Relaxed crystal structures

TlAgCd2Te3 (P63/mmc), relaxed in r2SCAN+rVV10:
{"group": "P6_3/mmc", "cell": {"a": 4.662, "c": 24.128}, "sites": [["Tl", "2a", 0, 0, 0], ["Cd", "4f", "1/3", "2/3", 0.1325], ["Ag", "2d", "1/3", "2/3", 0.75], ["Te", "4f", "1/3", "2/3", 0.5898], ["Te", "2c", "1/3", "2/3", 0.25]]}

CsTl3Cd6Te8 (P-3m1), relaxed in r2SCAN+rVV10:
{"group": "P-3m1", "cell": {"a": 9.228, "c": 8.485}, "sites": [["Cs", "1a", 0, 0, 0], ["Tl", "3e", 0.5, 0, 0], ["Cd", "6i", 0.1675, 0.335, 0.6315], ["Te", "6i", 0.1795, 0.359, 0.2891], ["Te", "2d", "1/3", "2/3", 0.7576]]}

AgCdTeI (P3m1), relaxed in r2SCAN+rVV10:
{"group": "P3m1", "cell": {"a": 4.598, "c": 7.598}, "sites": [["Cd", "1b", "1/3", "2/3", 0], ["I", "1b", "1/3", "2/3", 0.3846], ["Ag", "1c", "2/3", "1/3", 0.5319], ["Te", "1c", "2/3", "1/3", 0.8899]]}

Hg3Cd4Te6I2 (Cm), relaxed in r2SCAN+rVV10:
{"group": "Cm", "cell": {"a": 15.735, "b": 9.145, "c": 7.458, "beta": 91.55}, "sites": [["Hg", "2a", 0.5, 0, 0.99], ["Hg", "4b", 0.318, 0.2982, -0.0063], ["Cd", "2a", 0.2239, 0, 0.5007], ["Cd", "2a", 0.7115, 0, 0.5168], ["Cd", "4b", 0.4603, 0.2357, 0.541], ["I", "2a", 0.229, 0, 0.8831], ["I", "2a", 0.0467, 0, 0.3851], ["Te", "4b", 0.4859, 0.2876, 0.9063], ["Te", "2a", 0.6962, 0, 0.8906], ["Te", "2a", 0.542, 0, 0.3809], ["Te", "4b", 0.2979, 0.2564, 0.3771]]}

Hg3Cd4Te6I2 (P3m1), relaxed in r2SCAN+rVV10:
{"group": "P3m1", "cell": {"a": 9.101, "c": 7.42}, "sites": [["Cd", "1c", "2/3", "1/3", 0.52], ["Cd", "3d", 0.1741, -0.1741, 0.5572], ["Hg", "3d", 0.4681, -0.4681, 1.0062], ["Te", "3d", 0.143, -0.143, 0.9281], ["Te", "3d", 0.4984, -0.4984, 0.4017], ["I", "1a", 0, 0, 0.4029], ["I", "1c", "2/3", "1/3", 0.9105]]}

Hg3Cd4Te6I2 (Cm), relaxed in r2SCAN:
{"group": "Cm", "cell": {"a": 15.918, "b": 9.193, "c": 7.546, "beta": 90.82}, "sites": [["Cd", "2a", 0.6667, 0, 0.51], ["Hg", "2a", 0.4541, 0, 0.0086], ["Cd", "4b", 0.2614, 0.2237, 0.0203], ["Cd", "2a", 0.1686, 0, 0.5501], ["Hg", "4b", 0.4095, 0.2248, 0.5731], ["Te", "2a", 0.1548, 0, 0.918], ["Te", "4b", 0.4284, 0.2844, 0.9301], ["Te", "2a", 0.4967, 0, 0.4017], ["Te", "4b", 0.25, 0.247, 0.4018], ["I", "2a", -0.0016, 0, 0.4077], ["I", "2a", 0.6693, 0, 0.9042]]}

Hg3Cd4Te6I2 (P3m1), relaxed in r2SCAN:
{"group": "P3m1", "cell": {"a": 9.186, "c": 15.061}, "sites": [["Cd", "1c", "2/3", "1/3", 0.26], ["Cd", "3d", 0.1742, -0.1742, 0.2788], ["Hg", "3d", 0.4677, -0.4677, 0.5045], ["Te", "3d", 0.1452, -0.1452, 0.4619], ["Te", "3d", 0.4985, -0.4985, 0.2017], ["I", "1a", 0, 0, 0.2025], ["I", "1c", "2/3", "1/3", 0.4519], ["Cd", "1c", "2/3", "1/3", 0.7506], ["Hg", "3d", 0.1796, -0.1796, 0.7828], ["Cd", "3d", 0.4764, -0.4764, 0.0097], ["Te", "3d", 0.1479, -0.1479, 0.9628], ["Te", "3d", 0.4976, -0.4976, 0.6986], ["I", "1a", 0, 0, 0.7047], ["I", "1c", "2/3", "1/3", 0.952]]}

Hg3Cd4Te6I2 (Cm), relaxed in r2SCAN:
{"group": "Cm", "cell": {"a": 15.877, "b": 9.193, "c": 15.1, "beta": 89.92}, "sites": [["Cd", "2a", 0.6667, 0, 0.26], ["Cd", "2a", 0.1743, 0, 0.2779], ["Cd", "4b", 0.4115, 0.2403, 0.2778], ["Hg", "2a", 0.4654, 0, 0.4971], ["Hg", "4b", 0.2657, 0.2012, 0.5057], ["Te", "2a", 0.1449, 0, 0.4608], ["Te", "4b", 0.4268, 0.2835, 0.4609], ["Te", "2a", 0.4979, 0, 0.2036], ["Te", "4b", 0.2498, 0.248, 0.2009], ["I", "2a", -0.0006, 0, 0.2022], ["I", "2a", 0.6666, 0, 0.4525], ["Hg", "2a", 0.6686, 0, 0.7265], ["Cd", "2a", 0.1632, 0, 0.7795], ["Hg", "4b", 0.4103, 0.2227, 0.7874], ["Cd", "2a", 0.481, 0, 0.0117], ["Cd", "4b", 0.2598, 0.2192, 0.0078], ["Te", "2a", 0.1484, 0, 0.9631], ["Te", "4b", 0.4267, 0.2771, 0.9646], ["Te", "2a", 0.4955, 0, 0.6945], ["Te", "4b", 0.2515, 0.2382, 0.7], ["I", "2a", -0.0031, 0, 0.7033], ["I", "2a", 0.667, 0, 0.9542]]}

Hg3Cd4Te6I2 (Cm), relaxed in r2SCAN+rVV10:
{"group": "Cm", "cell": {"a": 15.706, "b": 9.095, "c": 14.931, "beta": 89.93}, "sites": [["Cd", "2a", 0.6667, 0, 0.26], ["Cd", "2a", 0.1724, 0, 0.2759], ["Cd", "4b", 0.4118, 0.2425, 0.2759], ["Hg", "2a", 0.4653, 0, 0.494], ["Hg", "4b", 0.2655, 0.201, 0.5024], ["Te", "2a", 0.142, 0, 0.4598], ["Te", "4b", 0.4279, 0.2873, 0.4598], ["Te", "2a", 0.4978, 0, 0.2018], ["Te", "4b", 0.2494, 0.248, 0.1984], ["I", "2a", -0.001, 0, 0.1955], ["I", "2a", 0.6667, 0, 0.4535], ["Hg", "2a", 0.6707, 0, 0.7254], ["Cd", "2a", 0.1609, 0, 0.7778], ["Hg", "4b", 0.4119, 0.2235, 0.7855], ["Cd", "2a", 0.4811, 0, 0.0091], ["Cd", "4b", 0.26, 0.2194, 0.0042], ["Te", "2a", 0.1458, 0, 0.9623], ["Te", "4b", 0.4283, 0.281, 0.9636], ["Te", "2a", 0.4968, 0, 0.6917], ["Te", "4b", 0.2521, 0.2361, 0.698], ["I", "2a", -0.0048, 0, 0.6972], ["I", "2a", 0.667, 0, 0.9494]]}
